Relaxed surfaces of PoAs2Te2 (R-3m)

Miller indices refer to the conventional cell with roughly a = 4.1 Å, c = 30.2 Å. A slab's termination, or an adsorbate's site, needn't be the most stable one. Unless it was free, the lattice is the bulk crystal's, which may come from another functional.

A (0001) slab (4 As, 2 Po and 4 Te atoms), relaxed in r2SCAN+D4 with the first 4 atoms held:
10
Lattice="4.0918 0 0 -2.0459 3.5436 0 0 0 31.376" pbc="T T F"
As 0 0 12.583
Te 2.046 1.181 14.155
Te 0 2.362 17.221
As 0 0 18.793
Te 0 0 7.159
As 2.046 1.181 8.729
Po 0 2.362 10.662
Po 2.046 1.181 20.714
As 0 2.362 22.647
Te 0 0 24.217

A (10-17) slab (12 As, 6 Po and 12 Te atoms), relaxed in r2SCAN+D4 with the first 14 atoms held:
30
Lattice="4.0918 0 0 -2.0459 13.0307 0 0 0 30.6129" pbc="T T F"
As 2.046 7.028 11.799
Te 0 0.58 12.508
Te 2.046 9.742 12.628
As 0 3.294 13.336
Po 0 6.285 13.937
As 0 9.276 14.538
Te 2.046 2.829 15.246
Te 0 11.99 15.367
As 2.046 5.542 16.075
Po 2.046 8.534 16.676
As 2.046 11.525 17.277
Te 0 5.077 17.985
Te 0 1.208 18.105
As 0 7.791 18.814
Te 2.036 5.462 7.146
As 2.033 11.893 8.312
Po -0.003 1.53 8.423
As -0.011 5.072 8.879
Te -0.003 7.552 9.875
Te -0.017 11.358 10.027
As 2.035 1.209 10.595
Po 2.041 3.974 11.225
Po 0.005 10.845 19.388
As 2.057 0.579 20.018
Te 2.063 3.46 20.586
Te 2.049 7.267 20.738
As 2.057 9.747 21.734
Po 0.003 0.258 22.19
As 0.013 2.926 22.301
Te 0.01 9.357 23.467

A (10-14) slab (10 As, 5 Po and 10 Te atoms), relaxed in r2SCAN+D4 with the first 11 atoms held:
25
Lattice="4.0918 0 0 0 11.1246 0 0 0 29.77" pbc="T T F"
Po 2.046 9.62 11.677
Te 0 5.947 12.095
As 2.046 1.246 12.996
As 0 8.373 13.566
Te 2.046 3.672 14.467
Po 0 0 14.885
Te 2.046 7.452 15.303
As 0 2.751 16.204
As 2.046 9.878 16.774
Te 0 5.177 17.675
Po 2.046 1.505 18.093
As 0 5.336 7.622
Te 2.046 0.693 8.001
Po 0 7.903 8.38
Te 2.046 4.431 9.168
As 0 0.065 9.667
As 2.046 7.05 10.382
Te 0 2.249 11.266
Te 0 8.876 18.504
As 2.046 4.075 19.388
As 0 11.059 20.103
Te 2.046 6.694 20.602
Po 0 3.222 21.39
Te 2.046 10.431 21.769
As 0 5.788 22.148

A (01-15) slab (10 As, 5 Po and 10 Te atoms), relaxed in r2SCAN+D4 with the first 5 atoms held:
25
Lattice="4.0918 0 0 2.0459 11.6754 0 0 0 27.0596" pbc="T T F"
Te 2.046 5.136 13.264
Po 2.046 0.92 13.53
As 4.092 3.183 13.488
As 2.046 10.333 13.572
Te 4.092 8.379 13.796
Po 2.05 4.475 7.313
Te 2.058 8.925 7.383
As 4.096 7.138 7.604
As 4.074 2.348 7.66
Te 2.054 0.186 7.754
As 2.04 4.843 10.164
Te 4.106 6.801 10.234
As 2.052 0.223 10.443
Po 4.098 2.54 10.371
Te 2.046 9.979 10.867
Te 4.092 3.537 16.192
As 2.04 1.617 16.617
Po 2.04 10.976 16.688
Te 2.032 6.715 16.826
As 4.097 8.673 16.896
Te 2.037 1.654 19.306
As 2.063 11.167 19.4
As 2.042 6.377 19.455
Te 4.079 4.591 19.676
Po 4.087 9.04 19.746
